Relaxed point defects in Sr3CaO4 (Pm-3m)

Each is one defect in a periodic cell, named by the atoms that it adds and removes. Nearby atoms may have rearranged, and its site needn't be the most stable one. Unless it was free, the lattice is the bulk crystal's, which may come from another functional.

One interstitial Ni atom (Ca8NiO32Sr24, charge +2, atomic moments summing to 1.9 μB), loosely relaxed in r2SCAN:
65
Lattice="10.1637 0 0 0 10.1637 0 0 0 10.1637" pbc="T T T"
Ca 5.106 0.047 0.049
O 0.128 2.198 0.045
Sr 7.646 2.536 0.027
O 5.153 2.567 0.025
Sr 2.728 2.753 0.015
O 7.62 5.043 0.009
Ca 5.126 5.123 0.032
Ca 0.022 5.212 0.019
O 2.486 5.165 0.024
Sr 7.478 7.506 0.027
O 5.025 7.584 0.022
Sr 2.53 7.664 0.038
O 2.619 0.127 0.129
Ni 0.999 0.737 0.74
O 0.128 0.047 2.203
Sr 7.645 0.025 2.536
O 0.025 5.122 2.497
Sr 0.034 7.652 2.533
O 7.666 7.661 2.537
O 5.153 0.027 2.56
O 2.571 2.57 2.575
Sr 5.129 2.589 2.586
O 7.687 2.554 2.555
Sr 2.576 5.131 2.582
O 5.111 5.107 2.558
Sr 7.648 5.101 2.56
Sr 5.108 7.63 2.575
O 2.564 7.682 2.574
Sr 0.024 2.657 2.655
Sr 2.728 0.01 2.754
O 7.619 0.014 5.043
O 0.007 7.631 5.041
Ca 5.127 0.023 5.124
O 0.027 2.499 5.12
Sr 2.579 2.587 5.136
O 5.113 2.558 5.106
Sr 7.651 2.566 5.103
Ca 0.024 5.1 5.11
O 2.497 5.113 5.108
Ca 5.117 5.109 5.117
O 7.649 5.096 5.091
Sr 2.558 7.638 5.118
O 5.091 7.641 5.101
Sr 7.629 7.628 5.081
Ca 0.022 0.012 5.214
O 2.483 0.029 5.166
Sr 7.478 0.022 7.507
Sr 0.01 7.519 7.517
O 10.091 10.106 7.519
O 5.027 0.022 7.576
Sr 0.03 2.534 7.649
Sr 5.105 2.575 7.63
O 0.008 5.043 7.634
Sr 2.56 5.118 7.633
O 5.093 5.101 7.641
Sr 7.63 5.076 7.624
Sr 5.065 7.635 7.635
Sr 2.532 0.038 7.664
O 7.663 2.533 7.662
O 2.562 2.574 7.686
O 2.525 7.67 7.671
O 7.653 7.671 7.676
Ca 9.537 9.674 9.673
O 10.09 7.519 10.104
O 7.419 10.121 10.121

One interstitial Ni atom (Ca8NiO32Sr24, charge +4, atomic moments summing to 1.9 μB), relaxed in r2SCAN:
65
Lattice="10.1637 0 0 0 10.1637 0 0 0 10.1637" pbc="T T T"
Ca 5.192 0.018 0.027
Sr 7.641 2.544 0.02
O 7.642 5.067 0.003
Ca 0.013 5.249 0.014
O 5.06 7.64 0.007
Sr 7.56 7.572 0.013
Sr 2.543 7.65 0.027
O 2.377 0.127 0.145
O 0.142 2.203 0.116
Ni 1.23 1.137 1.179
O 0.156 0.112 2.284
O 2.304 2.286 2.292
Sr 7.644 0.012 2.541
Sr 5.109 2.528 2.526
Sr 2.527 5.107 2.528
O 5.056 5.054 2.535
Sr 7.59 5.125 2.547
O 10.154 5.151 2.504
Sr 0.018 7.644 2.541
O 7.657 7.651 2.537
O 5.17 10.156 2.524
O 7.584 2.552 2.55
O 2.56 7.573 2.565
Sr 5.133 7.581 2.55
Sr 9.976 2.776 2.768
Sr 2.813 9.952 2.823
O 7.637 0.009 5.069
Sr 2.527 2.529 5.1
O 5.056 2.542 5.056
Sr 7.589 2.553 5.111
O 2.533 5.056 5.059
Ca 5.063 5.055 5.052
O 7.658 5.081 5.084
Ca 10.158 5.132 5.138
O 0.006 7.643 5.068
Sr 2.549 7.581 5.125
Sr 7.623 7.621 5.064
O 5.077 7.67 5.085
Ca 5.156 10.158 5.148
Ca 0.019 0.011 5.222
O 10.153 2.529 5.151
O 2.5 10.156 5.176
O 5.062 0.014 7.631
Sr 7.562 0.007 7.572
Sr 0.021 2.541 7.643
O 7.655 2.536 7.646
O 2.558 2.563 7.575
Sr 5.122 2.555 7.585
O 0.005 5.065 7.643
Sr 2.546 5.129 7.588
Sr 7.627 5.077 7.626
Sr 0.002 7.574 7.572
Sr 5.07 7.631 7.631
O 7.624 7.63 7.624
O 10.118 10.124 7.581
Sr 2.54 0.023 7.652
O 5.082 5.088 7.657
O 2.531 7.657 7.654
Ca 9.829 9.884 9.863
Sr 2.789 2.808 9.966
O 10.121 7.595 10.123
O 7.562 10.131 10.123
O 5.158 2.54 10.151
Ca 5.159 5.145 10.162
O 2.49 5.166 10.154

One interstitial Ni atom (Ca8NiO32Sr24, charge +1, atomic moments summing to 1 μB), loosely relaxed in r2SCAN:
65
Lattice="10.1637 0 0 0 10.1637 0 0 0 10.1637" pbc="T T T"
O 0.063 2.195 0.04
O 5.143 2.606 0.021
Sr 7.653 2.551 0.032
Sr 2.695 2.75 0.014
Ca 5.128 5.122 0.035
O 7.625 5.062 0.013
Ca 0.017 5.209 0.039
O 2.479 5.169 0.023
O 5.041 7.542 0.027
Sr 7.501 7.536 0.007
Sr 2.532 7.682 0.034
O 2.834 0.062 0.061
Ca 5.113 0.06 0.063
Ni 1.209 0.658 0.658
O 0.061 0.042 2.193
O 0.018 5.111 2.497
Sr 0.032 7.681 2.53
O 7.655 7.655 2.53
O 5.142 0.02 2.6
Sr 7.652 0.031 2.555
Sr 0.023 2.565 2.561
O 2.584 2.589 2.593
Sr 5.119 2.579 2.58
O 7.655 2.563 2.564
Sr 2.554 5.13 2.581
O 5.103 5.103 2.557
Sr 7.654 5.096 2.565
Sr 5.107 7.627 2.578
O 2.565 7.675 2.577
Sr 2.695 0.01 2.75
Ca 5.128 0.028 5.12
O 7.622 0.012 5.064
O 0.019 2.5 5.107
Sr 2.556 2.586 5.134
O 5.104 2.561 5.104
Sr 7.655 2.563 5.097
Ca 0.024 5.087 5.099
O 2.488 5.114 5.108
Ca 5.117 5.106 5.111
O 7.638 5.095 5.096
Sr 2.54 7.641 5.119
O 5.08 7.616 5.106
Sr 7.626 7.63 5.069
O 10.16 7.633 5.051
Ca 0.016 0.032 5.214
O 2.472 0.029 5.168
O 5.043 0.025 7.532
Sr 7.502 0.01 7.538
O 10.08 10.108 7.536
Sr 5.105 2.575 7.63
Sr 2.541 5.116 7.635
O 5.081 5.104 7.611
Sr 7.625 5.072 7.631
O 10.161 5.05 7.631
Sr 5.055 7.643 7.646
O 7.618 7.645 7.643
Sr 10.152 7.551 7.553
Sr 2.536 0.031 7.681
Sr 0.031 2.527 7.677
O 7.655 2.533 7.656
O 2.564 2.575 7.679
O 2.517 7.658 7.66
Ca 9.578 9.811 9.812
O 10.08 7.533 10.109
O 7.406 10.134 10.135

One interstitial Ni atom (Ca8NiO32Sr24, charge +3, atomic moments summing to 2.8 μB), loosely relaxed in r2SCAN:
65
Lattice="10.1637 0 0 0 10.1637 0 0 0 10.1637" pbc="T T T"
Ca 5.186 0.001 -0.001
Sr 7.638 2.541 0.006
O 7.659 5.062 0.009
Sr 2.543 7.647 0.013
O 5.058 7.648 0.014
O 2.42 0.136 0.14
O 0.16 2.244 0.118
Ni 1.253 1.157 1.16
O 0.161 0.118 2.253
O 2.304 2.283 2.281
Sr 7.638 0.007 2.543
Sr 5.108 2.533 2.535
Sr 2.527 5.113 2.528
O 5.052 5.054 2.518
O 10.154 5.147 2.522
Sr 0.007 7.64 2.549
O 7.653 7.654 2.533
O 5.163 10.158 2.546
O 7.579 2.552 2.55
Sr 7.585 5.133 2.553
O 2.552 7.569 2.558
Sr 5.136 7.58 2.556
Sr 9.962 2.77 2.772
Sr 2.801 9.942 2.819
O 7.658 0.01 5.063
Sr 2.529 2.527 5.113
O 5.052 2.521 5.056
O 10.155 2.525 5.149
Sr 7.586 2.553 5.131
O 2.513 5.05 5.051
Ca 5.084 5.083 5.082
O 7.642 5.076 5.077
Ca 10.153 5.135 5.136
Sr 2.548 7.576 5.14
O 5.074 7.648 5.079
Sr 7.621 7.617 5.086
O 0.009 7.655 5.067
Ca 5.153 10.157 5.143
O 2.508 10.155 5.172
Ca 10.161 10.161 5.242
Sr 2.543 0.015 7.649
O 5.058 0.013 7.647
Sr 0.006 2.547 7.642
O 2.552 2.56 7.569
Sr 5.135 2.553 7.582
Sr 2.549 5.142 7.577
O 5.075 5.076 7.645
Sr 7.622 5.087 7.618
Sr 5.08 7.621 7.623
O 7.626 7.634 7.634
Sr 10.15 7.571 7.572
O 10.126 10.133 7.6
Sr 7.558 10.159 7.566
O 7.653 2.534 7.653
O 0.009 5.065 7.655
O 2.527 7.658 7.656
Sr 2.8 2.817 9.942
Ca 9.829 9.877 9.876
O 10.126 7.601 10.134
O 7.57 10.13 10.13
O 5.163 2.548 10.159
Ca 5.154 5.146 10.156
O 2.507 5.17 10.155
Ca 10.161 5.243 10.162
Sr 7.557 7.566 10.159

One interstitial Ni atom (Ca16NiO64Sr48), relaxed in r2SCAN:
129
Lattice="10.1637 10.1637 0 10.1637 0 -10.1637 0 10.1637 -10.1637" pbc="T T T"
Ni 11.288 10.222 -19.226
Sr 12.715 15.244 -17.776
O 15.258 15.255 -17.776
O 17.803 17.8 -17.813
O 12.765 12.718 -17.727
O 10.22 10.173 -17.647
Sr 7.63 7.63 -15.26
O 10.168 7.628 -15.265
O 7.621 10.162 -15.263
O 10.168 12.714 -15.263
O 17.771 15.252 -15.254
Ca 10.166 5.1 -15.248
Sr 12.705 7.593 -15.21
Ca 10.174 10.169 -15.24
Sr 12.707 12.732 -15.212
O 15.255 12.689 -15.236
O 12.713 15.255 -15.233
Ca 15.251 15.262 -15.24
O 15.246 17.787 -15.244
O 12.721 10.164 -15.13
O 10.156 5.106 -12.79
Sr 17.68 10.168 -12.81
Sr 10.151 2.573 -12.713
Sr 12.69 5.064 -12.692
Sr 5.068 7.63 -12.697
O 7.611 7.623 -12.716
Sr 10.155 7.63 -12.715
O 12.695 7.608 -12.685
Sr 15.22 7.602 -12.706
O 5.067 10.163 -12.712
Sr 7.614 10.162 -12.715
O 10.152 10.165 -12.701
Sr 12.694 10.165 -12.67
O 15.225 10.163 -12.729
O 7.61 12.698 -12.718
Sr 10.157 12.698 -12.712
O 12.7 12.719 -12.681
Sr 15.23 12.725 -12.696
O 17.775 12.689 -12.716
O 10.152 15.215 -12.746
Sr 12.701 15.256 -12.69
O 15.237 15.252 -12.72
Sr 17.781 15.255 -12.711
O 12.678 17.801 -12.687
O 10.051 17.675 -10.273
Sr 7.612 2.574 -10.176
O 10.097 2.825 -10.228
Ca 15.203 5.043 -10.163
Ca 5.079 5.1 -10.162
O 7.542 5.105 -10.172
Ca 10.167 5.109 -10.157
O 12.714 5.086 -10.153
O 5.064 7.624 -10.158
Sr 7.613 7.629 -10.173
O 10.152 7.647 -10.176
Sr 12.694 7.622 -10.154
O 15.206 7.598 -10.165
O 17.631 10.138 -10.212
Ca 5.089 10.169 -10.156
O 7.629 10.165 -10.175
Ca 10.16 10.165 -10.167
Ca 15.228 10.171 -10.16
O 5.068 12.719 -10.159
Sr 7.616 12.698 -10.171
O 10.156 12.709 -10.172
Sr 12.697 12.718 -10.151
O 15.23 12.718 -10.164
O 7.58 15.214 -10.175
Ca 10.153 15.245 -10.174
O 12.688 15.264 -10.155
Sr 12.648 2.524 -10.129
Sr 2.506 7.651 -10.126
O 2.71 10.174 -10.108
O 12.703 10.171 -10.142
Sr 10.199 2.521 -7.683
Sr 0.038 7.651 -7.661
Sr 5.088 2.538 -7.624
O 7.639 2.522 -7.644
Sr 2.548 5.085 -7.615
O 5.092 5.073 -7.608
Sr 7.635 5.063 -7.637
O 10.175 5.085 -7.615
O 2.596 7.61 -7.567
Sr 5.118 7.593 -7.622
O 7.642 7.608 -7.632
Sr 10.173 7.622 -7.633
O 12.715 7.627 -7.612
Sr 15.243 7.626 -7.617
O 5.198 10.163 -7.593
Sr 7.658 10.164 -7.633
O 10.186 10.17 -7.622
Sr 12.712 10.168 -7.614
O 15.26 10.163 -7.613
Sr 17.799 10.163 -7.641
Sr 5.116 12.732 -7.62
O 7.646 12.718 -7.628
Sr 10.176 12.718 -7.629
O 12.715 12.707 -7.611
Sr 7.638 15.255 -7.625
O 10.172 15.263 -7.639
Sr 2.836 10.157 -7.326
Ca 5.082 0.002 -5.079
Sr 2.539 2.538 -5.075
O 5.082 2.539 -5.081
Sr 7.629 2.529 -5.101
Ca 10.165 5.043 -5.125
O 2.556 5.073 -5.072
Ca 5.077 5.059 -5.087
O 7.613 5.073 -5.094
O 5.088 7.637 -5.075
Sr 7.622 7.601 -5.107
O 10.161 7.599 -5.12
Sr 12.709 7.627 -5.083
O 7.601 10.163 -5.101
Ca 10.167 10.171 -5.097
O 12.713 10.164 -5.065
Sr 7.632 12.726 -5.097
O 10.163 12.718 -5.096
Ca 5.142 10.167 -5.026
O 10.113 10.139 -2.69
O 5.07 5.073 -2.553
Sr 7.604 5.056 -2.56
Sr 10.153 7.523 -2.643
O 2.52 2.524 -2.524
Sr 5.063 2.53 -2.535
O 7.615 7.636 -2.548
Sr 12.685 10.164 -2.524
Ca 9.671 9.844 -0.485
Sr 7.518 7.521 -0.01

One interstitial Mg atom (Ca8MgO32Sr24, charge +2), loosely relaxed in r2SCAN:
65
Lattice="10.1637 0 0 0 10.1637 0 0 0 10.1637" pbc="T T T"
Ca 5.146 0.014 0.009
Sr 7.668 2.54 0.012
O 7.634 5.068 0.012
Ca 0.004 5.184 0.003
O 5.072 7.628 0.011
Sr 2.547 7.669 0.015
O 2.424 0.105 0.113
O 0.108 2.338 0.094
Mg 1.228 1.194 1.202
O 0.115 0.092 2.359
O 2.358 2.357 2.356
Sr 7.671 0.015 2.541
Sr 5.075 2.523 2.528
Sr 2.529 5.078 2.527
O 5.064 5.057 2.53
O 10.152 5.146 2.528
O 7.644 7.645 2.53
Sr 0.013 7.666 2.546
O 5.16 10.146 2.544
O 7.568 2.562 2.56
Sr 7.592 5.129 2.556
O 2.561 7.568 2.563
Sr 5.127 7.581 2.555
Sr 9.969 2.761 2.761
Sr 2.781 9.963 2.784
O 7.636 0.01 5.069
Sr 2.53 2.523 5.075
O 5.065 2.536 5.062
O 10.152 2.538 5.148
Sr 7.592 2.553 5.127
O 2.527 5.058 5.062
Ca 5.067 5.071 5.067
O 7.638 5.082 5.085
Ca 10.148 5.135 5.132
O 0.012 7.634 5.072
Sr 2.556 7.582 5.129
O 5.085 7.64 5.083
Sr 7.628 7.625 5.076
Ca 5.136 10.154 5.14
Ca 0.003 0.007 5.171
O 2.537 10.146 5.162
O 5.069 0.01 7.628
O 7.645 2.532 7.644
O 2.562 2.565 7.566
Sr 5.128 2.553 7.587
O 0.013 5.07 7.633
Sr 2.556 5.131 7.587
O 5.086 5.081 7.637
Sr 7.63 5.078 7.628
O 2.528 7.647 7.646
Sr 5.074 7.624 7.626
O 7.62 7.624 7.622
Sr 10.152 7.573 7.575
O 10.123 10.124 7.579
Sr 7.568 10.156 7.57
Sr 2.543 0.017 7.673
Sr 0.014 2.541 7.667
Ca 9.859 9.891 9.88
Sr 2.772 2.776 9.962
O 5.154 2.545 10.15
Ca 5.136 5.14 10.148
O 10.126 7.587 10.126
O 7.57 10.123 10.123
O 2.526 5.155 10.151
Sr 7.571 7.571 10.153

One interstitial Li atom (Ca16LiO64Sr48, charge +1), relaxed in r2SCAN:
129
Lattice="10.1637 10.1637 0 10.1637 0 -10.1637 0 10.1637 -10.1637" pbc="T T T"
Li 11.377 11.364 -19.129
O 10.237 10.227 -17.963
O 12.569 12.562 -17.928
O 15.221 15.213 -17.81
O 17.787 17.779 -17.809
O 10.156 7.633 -15.273
O 7.641 10.149 -15.273
Sr 12.683 12.675 -15.269
O 15.219 12.679 -15.278
O 12.686 15.212 -15.278
Ca 15.233 15.226 -15.264
O 17.778 15.227 -15.262
O 15.235 17.769 -15.262
Sr 17.777 17.77 -15.264
Ca 10.157 10.149 -15.21
O 12.692 10.136 -15.233
O 10.144 12.683 -15.234
O 10.157 5.053 -12.693
O 7.611 7.604 -12.722
Sr 10.149 7.603 -12.723
O 12.691 7.604 -12.722
O 5.059 10.149 -12.695
Sr 7.609 10.143 -12.722
O 10.15 10.142 -12.729
Sr 12.696 10.147 -12.709
O 15.232 10.144 -12.734
O 7.611 12.683 -12.722
Sr 10.154 12.688 -12.709
O 12.696 12.689 -12.737
Sr 15.235 12.69 -12.723
O 17.788 12.681 -12.71
O 10.152 15.224 -12.734
Sr 12.697 15.228 -12.722
O 15.235 15.228 -12.719
Sr 17.778 15.225 -12.719
O 12.688 17.78 -12.71
Sr 15.231 17.77 -12.719
O 7.645 5.051 -10.177
Ca 10.157 5.118 -10.177
O 12.693 5.094 -10.19
O 5.058 7.633 -10.177
Sr 7.609 7.604 -10.183
O 10.15 7.596 -10.183
Sr 12.697 7.617 -10.179
O 15.232 7.593 -10.182
Ca 5.112 10.15 -10.175
O 7.605 10.143 -10.183
Ca 15.237 10.146 -10.179
O 17.75 10.119 -10.206
Ca 10.158 10.15 -10.175
O 12.696 10.151 -10.174
O 5.1 12.689 -10.19
Sr 7.623 12.688 -10.179
O 10.159 12.688 -10.174
Sr 12.695 12.687 -10.18
O 15.249 12.689 -10.186
Sr 17.792 12.674 -10.176
O 7.6 15.224 -10.181
Ca 10.154 15.228 -10.179
O 12.697 15.24 -10.186
Ca 15.225 15.219 -10.186
O 10.127 17.743 -10.205
Sr 12.681 17.785 -10.175
O 10.237 2.357 -10.098
O 2.393 10.228 -10.097
Sr 12.683 5.057 -7.65
Sr 17.792 10.149 -7.651
Sr 5.065 12.676 -7.65
Sr 10.157 17.785 -7.651
O 7.58 2.529 -7.632
O 5.069 5.061 -7.646
Sr 7.588 5.084 -7.64
O 10.145 5.092 -7.643
O 2.537 7.573 -7.632
Sr 5.091 7.58 -7.64
O 7.611 7.603 -7.643
Sr 10.154 7.617 -7.637
O 12.696 7.589 -7.637
Sr 15.235 7.603 -7.636
O 5.099 10.137 -7.638
Sr 7.623 10.147 -7.638
Sr 12.695 10.146 -7.639
O 15.248 10.14 -7.636
O 10.159 10.151 -7.637
O 7.596 12.689 -7.637
Sr 10.153 12.687 -7.638
O 12.687 12.68 -7.646
Sr 15.225 12.682 -7.644
Sr 7.611 15.228 -7.636
O 10.148 15.24 -7.637
Sr 12.689 15.219 -7.644
Sr 10.031 2.64 -7.521
Sr 2.65 10.023 -7.519
O 5.069 2.517 -5.102
Sr 7.588 2.522 -5.078
O 2.525 5.061 -5.102
Ca 5.067 5.058 -5.103
O 7.612 5.061 -5.101
Ca 10.149 5.093 -5.068
Sr 2.529 7.58 -5.078
O 5.069 7.603 -5.101
Sr 7.609 7.601 -5.102
O 10.152 7.592 -5.102
Sr 12.697 7.603 -5.098
Ca 5.102 10.141 -5.069
O 7.6 10.144 -5.102
Ca 10.154 10.146 -5.097
O 12.696 10.14 -5.085
Ca 15.226 10.14 -5.106
Sr 7.611 12.69 -5.098
O 10.148 12.688 -5.085
Sr 12.689 12.682 -5.107
Ca 10.148 15.218 -5.108
O 2.537 2.53 -2.589
Sr 5.092 2.522 -2.583
Sr 2.53 5.084 -2.583
O 5.069 5.062 -2.559
Sr 7.609 5.061 -2.561
Sr 5.068 7.602 -2.561
O 7.607 7.599 -2.563
Sr 10.148 7.575 -2.587
Sr 7.582 10.14 -2.589
O 10.127 10.12 -2.582
Sr 12.682 10.15 -2.54
Sr 10.157 12.675 -2.54
Ca 9.988 9.987 -0.175
Sr 2.651 2.645 -0.14
Ca 5.103 5.094 -0.021
Sr 7.582 7.573 -0.021

One interstitial C atom (CCa8O32Sr24, charge +2), loosely relaxed in r2SCAN:
65
Lattice="10.1637 0 0 0 10.1637 0 0 0 10.1637" pbc="T T T"
O 7.648 0.056 0.013
O 2.52 5.127 0.015
O 5.043 7.775 0.019
Ca 5.233 0.012 0.059
Sr 2.534 7.63 0.059
O 2.289 0.063 0.588
C 1.412 0.918 1.413
O 0.587 0.069 2.29
O 2.292 1.823 2.286
Sr 10.034 2.663 2.401
Sr 5.098 2.476 2.486
O 7.583 2.515 2.493
O 5.056 5.005 2.545
O 0.017 5.128 2.521
Sr 2.545 5.074 2.542
Sr 7.611 5.088 2.522
Sr 5.193 7.522 2.543
Sr 0.058 7.633 2.532
O 7.7 7.638 2.537
O 5.276 10.132 2.485
O 2.596 7.429 2.597
Sr 7.667 10.158 2.556
Sr 2.954 9.769 2.954
O 5.024 2.513 5.02
O 10.148 2.577 4.975
O 7.577 5.089 5.048
O 0.022 7.787 5.038
O 7.669 0.02 5.081
Sr 2.49 2.476 5.099
Sr 7.609 2.554 5.055
O 2.549 5.006 5.054
Ca 5.071 4.978 5.069
Ca 10.143 5.047 5.052
Sr 7.642 7.622 5.087
O 5.057 7.787 5.055
Ca 0.06 0.016 5.231
Sr 2.545 7.52 5.194
Ca 5.22 10.155 5.225
O 2.497 10.134 5.277
O 10.156 5.159 7.448
Sr 7.618 0.018 7.615
O 0.015 0.057 7.647
O 2.494 2.514 7.582
O 7.571 2.546 7.571
Sr 5.055 2.557 7.608
Sr 10.097 2.637 7.569
Sr 2.523 5.087 7.61
O 5.05 5.09 7.572
Sr 7.6 5.103 7.598
Sr 5.085 7.622 7.639
O 7.618 7.648 7.619
Sr 10.151 7.633 7.591
O 5.083 0.02 7.668
O 2.535 7.637 7.7
Sr 2.557 10.157 7.668
Sr 2.404 2.66 10.033
O 9.999 2.993 9.996
Ca 10.016 10.12 10.015
O 4.98 2.576 10.145
Sr 7.573 2.635 10.098
Ca 5.054 5.052 10.143
Ca 10.138 5.209 10.14
O 10.138 7.715 10.135
O 7.453 5.158 10.155
Sr 7.595 7.632 10.152

One interstitial C atom (CCa8O32Sr24, charge +4), relaxed in r2SCAN:
65
Lattice="10.1637 0 0 0 10.1637 0 0 0 10.1637" pbc="T T T"
Ca 5.297 0.004 0.004
O 5.156 2.509 0.009
Sr 7.635 2.543 0.009
O 7.678 5.052 0.02
O 2.51 5.154 0.009
Ca 0.005 5.295 0.004
Sr 2.546 7.632 0.008
O 5.054 7.678 0.02
O 1.978 0.326 0.325
O 0.328 1.975 0.325
C 1.155 1.151 1.152
O 0.329 0.326 1.976
O 1.986 1.985 1.984
O 5.155 0.009 2.508
Sr 7.634 0.007 2.545
Sr 5.168 2.533 2.533
O 7.577 2.541 2.543
O 5.049 5.047 2.53
O 0.01 5.153 2.51
Sr 2.534 5.167 2.533
Sr 0.009 7.632 2.545
O 2.544 7.576 2.542
O 7.671 7.669 2.526
Sr 7.595 5.141 2.557
Sr 5.143 7.593 2.557
Sr 9.948 2.767 2.768
Sr 2.77 9.947 2.769
O 5.049 2.532 5.048
O 2.529 5.048 5.048
O 7.683 0.019 5.052
Sr 7.595 2.556 5.142
Ca 5.071 5.07 5.07
O 7.677 5.076 5.077
Ca 10.152 5.142 5.145
Sr 2.558 7.592 5.141
Sr 7.625 7.623 5.086
O 0.021 7.681 5.052
O 5.078 7.68 5.077
Ca 5.145 10.152 5.146
O 2.514 0.009 5.155
O 0.01 2.513 5.154
Sr 2.535 2.533 5.168
Ca 0.005 0.002 5.295
Sr 2.545 0.008 7.633
Sr 0.01 2.543 7.633
O 2.544 2.542 7.576
Sr 5.143 2.556 7.594
Sr 2.559 5.141 7.593
Sr 7.625 5.087 7.624
Sr 5.088 7.623 7.624
O 7.636 7.635 7.634
Sr 10.152 7.566 7.567
O 10.144 10.141 7.588
Sr 7.568 10.152 7.567
O 5.053 0.019 7.677
O 7.672 2.527 7.67
O 0.021 5.051 7.679
O 5.078 5.076 7.678
O 2.527 7.67 7.67
Sr 2.77 2.769 9.947
Ca 9.873 9.872 9.871
O 10.144 7.588 10.142
O 7.589 10.142 10.142
Ca 5.148 5.145 10.151
Sr 7.569 7.567 10.151

One interstitial C atom (CCa8O32Sr24, atomic moments summing to 1.1 μB), loosely relaxed in r2SCAN:
65
Lattice="10.1637 0 0 0 10.1637 0 0 0 10.1637" pbc="T T T"
C 0.052 0.05 1.915
Sr 2.661 0.019 2.524
O 5.133 0.016 2.491
Sr 7.593 0.019 2.534
O 7.646 2.55 2.529
O 2.549 2.55 2.53
Sr 5.097 2.576 2.523
Sr 0.016 2.657 2.521
O 0.017 5.128 2.489
Sr 2.576 5.098 2.521
O 5.099 5.098 2.519
Sr 7.625 5.097 2.524
Sr 0.019 7.587 2.531
O 2.55 7.648 2.53
Sr 5.097 7.623 2.522
O 7.647 7.647 2.527
O 0.076 0.076 3.196
O 2.676 0.014 5.095
Ca 5.084 0.019 5.102
O 7.64 0.011 5.087
Sr 2.546 2.547 5.065
O 5.102 2.565 5.059
Sr 7.65 2.559 5.065
O 0.016 2.693 5.092
Ca 0.026 5.08 5.101
O 2.559 5.102 5.059
Ca 5.098 5.089 5.072
O 7.62 5.1 5.06
Sr 2.562 7.644 5.066
O 5.101 7.616 5.059
Sr 7.631 7.627 5.066
O 0.014 7.651 5.091
Ca 10.135 10.11 5.335
O 5.107 0.014 7.543
O 0.02 0.018 7.581
Sr 2.614 0.015 7.614
Sr 7.567 0.012 7.585
O 7.639 2.547 7.606
Sr 0.016 2.611 7.607
O 2.553 2.551 7.609
Sr 5.094 2.568 7.607
O 0.018 5.106 7.559
Sr 2.571 5.093 7.608
O 5.097 5.093 7.56
Sr 7.627 5.088 7.61
Sr 0.013 7.565 7.592
O 2.549 7.638 7.608
Sr 5.09 7.622 7.61
O 7.636 7.635 7.605
Ca 10.059 10.066 9.836
O 2.769 0.006 10.101
O 7.593 0.002 10.081
Ca 5.11 0.051 10.142
O 5.103 2.558 10.145
Sr 7.656 2.56 10.15
O 0.009 2.756 10.097
Ca 0.05 5.104 10.136
O 2.553 5.099 10.145
Ca 5.101 5.101 10.149
O 7.561 5.097 10.147
O 0.005 7.598 10.084
O 5.102 7.56 10.146
Sr 7.623 7.618 10.146
Sr 2.533 2.529 10.154
Sr 2.563 7.654 10.152

One interstitial C atom (CCa8O32Sr24, charge -2), loosely relaxed in r2SCAN:
65
Lattice="10.1637 0 0 0 10.1637 0 0 0 10.1637" pbc="T T T"
Ca 5.116 0.028 0.024
Sr 2.51 2.514 0.015
Sr 7.685 2.519 0.014
Ca 0.029 5.107 0.023
Ca 5.102 5.101 0.023
Sr 2.519 7.687 0.017
Sr 7.677 7.677 0.017
C 0.024 0.026 1.843
Sr 2.51 0.015 2.52
O 5.107 0.017 2.465
Sr 7.7 0.016 2.515
Sr 0.018 2.513 2.518
Sr 5.101 2.549 2.525
O 7.619 2.58 2.549
O 0.02 5.106 2.462
Sr 2.551 5.096 2.525
O 5.1 5.097 2.513
Sr 7.649 5.096 2.526
O 2.582 7.615 2.55
Sr 5.1 7.648 2.524
Sr 0.019 7.703 2.516
O 2.581 2.577 2.55
O 7.619 7.615 2.552
O 0.026 0.025 3.239
O 2.654 0.013 5.114
Ca 5.102 0.022 5.067
O 7.541 0.014 5.106
Sr 2.549 2.547 5.063
O 5.1 2.584 5.069
Sr 7.651 2.55 5.06
O 0.018 2.684 5.107
Ca 0.025 5.098 5.066
O 2.584 5.098 5.07
Ca 5.103 5.098 5.074
O 7.602 5.099 5.072
O 0.017 7.571 5.11
Sr 2.556 7.643 5.061
O 5.099 7.602 5.07
Sr 7.641 7.642 5.064
Ca 0.021 10.145 5.311
O 5.106 0.015 7.489
O 0.017 5.109 7.486
O 5.098 5.096 7.545
O 0.024 0.024 7.577
Sr 2.617 0.015 7.599
Sr 7.594 0.014 7.589
Sr 0.019 2.614 7.593
O 2.565 2.561 7.609
Sr 5.101 2.558 7.628
O 7.637 2.56 7.607
Sr 2.559 5.096 7.629
Sr 7.636 5.095 7.632
Sr 0.017 7.59 7.595
O 2.564 7.632 7.61
Sr 5.1 7.634 7.631
O 7.635 7.631 7.61
Ca 0.007 0.007 9.919
O 2.798 0.018 10.029
O 7.447 0.016 10.021
O 0.015 2.789 10.023
O 0.016 7.438 10.024
O 5.1 2.612 10.153
O 2.613 5.102 10.153
O 7.578 5.1 10.156
O 5.1 7.577 10.154
